Relaxed structures: F-43m CdSe(110) on C2/m Al2O3(100)

3 cells of CdSe(110) on 5 of Al2O3(100), with [001] along [011]; the film is strained by +3.8% and −1.0% in the plane and −1.6% along its normal. The learned potential PET-MAD placed the film on the substrate, for up to three pairs of terminations. DFT then relaxed up to 6 Å on each side of the interface, with the rest of the substrate held and the rest of the film rigid, and the same atoms of each slab alone.

The interface (80 Al, 33 Cd, 120 O and 33 Se atoms), relaxed in r2SCAN+rVV10:
266
Lattice="2.9028 5.6097 0 -11.6114 5.6097 0 0 0 60.48" pbc="T T F"
O -1.451 1.139 7.544
O -10.16 6.749 7.544
O -7.257 6.749 7.544
O -4.354 6.749 7.544
O -1.451 6.749 7.544
O -7.258 4.311 7.569
O -4.355 4.311 7.569
O -1.452 4.311 7.569
O 1.451 4.311 7.569
O -7.258 9.92 7.569
Al -8.708 5.534 7.803
Al -5.805 5.534 7.803
Al -2.902 5.534 7.803
Al 0 5.534 7.803
Al -8.708 11.144 7.803
Al -4.354 2.719 8.383
Al -1.451 2.719 8.383
Al -10.159 8.329 8.383
Al -7.256 8.329 8.383
Al -4.354 8.329 8.383
O -2.902 2.703 9.398
O 0.001 2.703 9.398
O -8.708 8.312 9.398
O -5.805 8.312 9.398
O -2.902 8.312 9.398
O -8.708 5.559 9.622
O -5.805 5.559 9.622
O -2.902 5.559 9.622
O 0.001 5.559 9.622
O -8.708 11.168 9.622
Al -10.159 5.522 10.588
Al -7.256 5.522 10.588
Al -4.354 5.522 10.588
Al -1.451 5.522 10.588
Al 1.452 5.522 10.588
Al -2.902 2.798 11.279
Al 0.001 2.798 11.279
Al -8.708 8.408 11.279
Al -5.805 8.408 11.279
Al -2.902 8.408 11.279
O -7.256 3.965 11.372
O -4.354 3.965 11.372
O -1.451 3.965 11.372
O 1.452 3.965 11.372
O -7.256 9.575 11.372
O -1.451 1.454 11.477
O -10.159 7.064 11.477
O -7.256 7.064 11.477
O -4.353 7.064 11.477
O -1.451 7.064 11.477
O -2.903 2.636 13.225
O 0 2.636 13.225
O -8.709 8.245 13.225
O -5.806 8.245 13.225
O -2.903 8.245 13.225
O 0 0.106 13.354
Al -1.451 1.284 13.395
O -8.709 5.715 13.354
O -5.806 5.715 13.354
O -2.903 5.715 13.354
O 0 5.715 13.354
Al -10.16 6.894 13.395
Al -7.257 6.894 13.395
Al -4.354 6.894 13.395
Al -1.451 6.894 13.395
Al -5.806 4.162 14.163
Al -2.903 4.162 14.163
Al 0 4.162 14.163
Al -8.709 9.772 14.163
Al -5.806 9.772 14.163
O -7.257 4.113 15.145
O -4.354 4.113 15.145
O -1.451 4.113 15.145
O 1.451 4.113 15.145
O -7.257 9.722 15.145
O -1.451 1.406 15.254
O -10.16 7.016 15.254
O -7.257 7.016 15.254
O -4.354 7.016 15.254
O -1.451 7.016 15.254
Al 0 1.357 16.236
Al -8.709 6.966 16.236
Al -5.806 6.966 16.236
Al -2.903 6.966 16.236
Al 0 6.966 16.236
Al -7.257 4.235 17.004
Al -4.354 4.235 17.004
Al -1.451 4.235 17.004
Al 1.451 4.235 17.004
O -8.709 5.413 17.046
O -5.806 5.413 17.046
O -2.903 5.413 17.046
O 0 5.413 17.046
Al -7.257 9.845 17.004
O -8.709 11.023 17.046
O -5.806 2.883 17.174
O -2.903 2.883 17.174
O 0 2.883 17.174
O -8.709 8.493 17.174
O -5.806 8.493 17.174
O -7.257 4.061 18.927
O -4.354 4.061 18.927
O -1.451 4.061 18.927
O 1.451 4.061 18.927
O -7.257 9.671 18.927
O -1.451 1.531 19.055
Al -2.903 2.709 19.097
Al 0 2.709 19.097
O -10.16 7.141 19.055
O -7.257 7.141 19.055
O -4.354 7.141 19.055
O -1.451 7.141 19.055
Al -8.709 8.319 19.097
Al -5.806 8.319 19.097
Al -2.903 8.319 19.097
Al -10.16 5.587 19.865
Al -7.257 5.587 19.865
Al -4.354 5.587 19.865
Al -1.451 5.587 19.865
Al 1.451 5.587 19.865
O -8.709 5.538 20.847
O -5.806 5.538 20.847
O -2.903 5.538 20.847
O 0 5.538 20.847
O -8.709 11.148 20.847
O -5.806 2.831 20.956
O -2.903 2.831 20.956
O 0 2.831 20.956
O -8.709 8.441 20.956
O -5.806 8.441 20.956
Al -4.354 2.782 21.938
Al -1.451 2.782 21.938
Al -10.16 8.391 21.938
Al -7.257 8.391 21.938
Al -4.354 8.392 21.938
Al 0 0.05 22.706
O -1.451 1.228 22.747
Al -8.709 5.66 22.706
Al -5.806 5.66 22.706
Al -2.903 5.66 22.706
Al 0 5.66 22.706
O -10.16 6.838 22.747
O -7.257 6.838 22.747
O -4.354 6.838 22.747
O -1.451 6.838 22.747
O -7.257 4.308 22.876
O -4.354 4.308 22.876
O -1.451 4.308 22.876
O 1.451 4.308 22.876
O -7.257 9.918 22.876
O -8.71 5.489 24.633
O -5.807 5.485 24.624
O -2.903 5.482 24.626
O 0.006 5.485 24.635
O -8.709 11.1 24.638
O -5.803 2.976 24.734
O -8.712 8.585 24.744
O -5.807 8.59 24.733
O -2.896 2.971 24.752
O -0.001 2.971 24.758
Al -7.256 4.144 24.813
Al -4.35 4.139 24.817
Al -1.448 4.142 24.825
Al 1.451 4.143 24.827
Al -7.261 9.755 24.82
Al -2.887 1.414 25.538
Al -8.713 7.029 25.527
Al -5.807 7.029 25.502
Al -2.903 7.028 25.506
Al -0.005 1.416 25.55
O -1.45 1.376 26.532
O -10.158 6.99 26.505
O -7.249 7.009 26.48
O -4.358 6.991 26.472
O -1.455 6.98 26.472
O -7.255 4.232 26.689
O -1.45 4.243 26.709
O 1.456 4.239 26.713
O -4.354 4.25 26.695
O -7.262 9.837 26.705
Al -8.704 4.215 27.696
Al -5.806 4.225 27.702
Al -2.906 4.225 27.712
Al 0.001 4.22 27.721
Al -8.707 9.83 27.726
Al -10.152 7.012 28.329
Al -7.256 7.016 28.294
Al -4.352 7.01 28.284
Al -1.455 7.015 28.277
Al -1.456 1.419 28.382
O -2.933 2.638 28.507
O 0.018 2.635 28.535
O -8.686 5.799 28.492
O -5.807 5.807 28.536
O -2.913 8.231 28.479
O 0.006 0.173 28.595
O -2.906 5.797 28.567
O -0.018 5.793 28.571
O -8.697 8.246 28.557
O -5.794 8.254 28.563
Se -1.699 1.762 31.404
Se -5.49 3.751 31.418
Se -9.413 5.667 31.488
Cd 2.627 5.319 32.047
Cd -5.098 9.174 31.973
Cd -1.287 7.242 32.094
Cd -0.962 3.144 33.516
Cd -4.867 5.037 33.603
Se 1.645 3.609 33.727
Se -2.228 5.466 33.724
Cd -8.694 6.896 33.672
Se -6.069 7.404 33.651
Se -1.716 1.797 35.739
Se -5.59 3.638 35.775
Cd 2.411 5.06 35.834
Se -9.469 5.489 35.802
Cd -1.427 6.905 35.831
Cd -5.305 8.759 35.814
Cd -0.977 3.149 37.912
Se 1.649 3.621 37.913
Cd -4.848 5.019 37.912
Se -2.221 5.491 37.913
Cd -8.718 6.889 37.912
Se -6.092 7.36 37.913
Se -1.737 1.751 40.038
Se -5.608 3.621 40.038
Cd 2.41 5.019 40.038
Se -9.478 5.491 40.038
Cd -1.461 6.889 40.038
Cd -5.331 8.759 40.038
Cd -0.977 3.149 42.163
Se 1.649 3.621 42.164
Cd -4.848 5.019 42.163
Se -2.221 5.491 42.164
Cd -8.718 6.889 42.163
Se -6.092 7.36 42.164
Se -1.737 1.751 44.289
Se -5.608 3.621 44.289
Cd 2.41 5.019 44.288
Se -9.478 5.491 44.289
Cd -1.461 6.889 44.288
Cd -5.331 8.759 44.288
Cd -0.977 3.149 46.414
Se 1.649 3.621 46.414
Cd -4.848 5.019 46.414
Se -2.221 5.491 46.414
Cd -8.718 6.889 46.414
Se -6.092 7.36 46.414
Cd 2.442 5.049 48.481
Cd -1.429 6.919 48.481
Cd -5.299 8.789 48.481
Se -1.708 1.785 48.57
Se -5.578 3.655 48.57
Se -9.449 5.525 48.57
Se 1.668 3.639 50.615
Se -2.202 5.509 50.615
Se -6.072 7.379 50.615
Cd -0.959 3.172 50.771
Cd -4.829 5.042 50.771
Cd -8.7 6.912 50.771
Cd 2.667 5.432 52.214
Cd -1.203 7.302 52.214
Cd -5.073 9.172 52.214
Se -1.634 1.877 52.943
Se -5.505 3.747 52.943
Se -9.375 5.617 52.943

The strained slab of F-43m CdSe(110) alone (33 Cd and 33 Se atoms), relaxed in r2SCAN+rVV10:
66
Lattice="2.9028 5.6097 0 -11.6114 5.6097 0 0 0 34.56" pbc="T T F"
Se -1.637 1.864 6.505
Se -5.506 3.735 6.503
Se -9.377 5.603 6.504
Cd 2.667 5.424 7.232
Cd -1.204 7.295 7.232
Cd -5.074 9.164 7.232
Cd -0.958 3.169 8.672
Cd -4.829 5.039 8.672
Cd -8.699 6.908 8.672
Se 1.669 3.635 8.831
Se -2.202 5.505 8.831
Se -6.072 7.375 8.831
Se -1.709 1.78 10.867
Se -5.58 3.651 10.867
Se -9.45 5.519 10.868
Cd 2.442 5.046 10.962
Cd -1.429 6.916 10.962
Cd -5.299 8.786 10.962
Cd -0.98 3.143 13.027
Se 1.647 3.614 13.027
Cd -4.85 5.013 13.027
Se -2.224 5.484 13.027
Cd -8.721 6.883 13.027
Se -6.094 7.354 13.027
Se -1.74 1.744 15.153
Se -5.61 3.614 15.153
Cd 2.407 5.013 15.152
Se -9.481 5.484 15.153
Cd -1.463 6.883 15.152
Cd -5.334 8.753 15.152
Cd -0.98 3.143 17.278
Se 1.647 3.614 17.278
Cd -4.85 5.013 17.278
Se -2.224 5.484 17.278
Cd -8.721 6.883 17.278
Se -6.094 7.354 17.278
Se -1.74 1.744 19.404
Se -5.61 3.614 19.404
Cd 2.407 5.013 19.403
Se -9.481 5.484 19.404
Cd -1.463 6.883 19.403
Cd -5.334 8.753 19.403
Cd -0.98 3.143 21.528
Se 1.647 3.614 21.529
Cd -4.85 5.013 21.528
Se -2.224 5.484 21.529
Cd -8.721 6.883 21.528
Se -6.094 7.354 21.529
Cd 2.439 5.043 23.596
Cd -1.431 6.913 23.596
Cd -5.302 8.782 23.596
Se -1.71 1.779 23.685
Se -5.581 3.649 23.685
Se -9.451 5.519 23.685
Se 1.666 3.633 25.73
Se -2.205 5.503 25.73
Se -6.075 7.373 25.73
Cd -0.961 3.166 25.885
Cd -4.832 5.036 25.885
Cd -8.702 6.905 25.885
Cd 2.665 5.426 27.329
Cd -1.206 7.296 27.329
Cd -5.076 9.166 27.329
Se -1.637 1.871 28.057
Se -5.507 3.74 28.057
Se -9.378 5.61 28.057
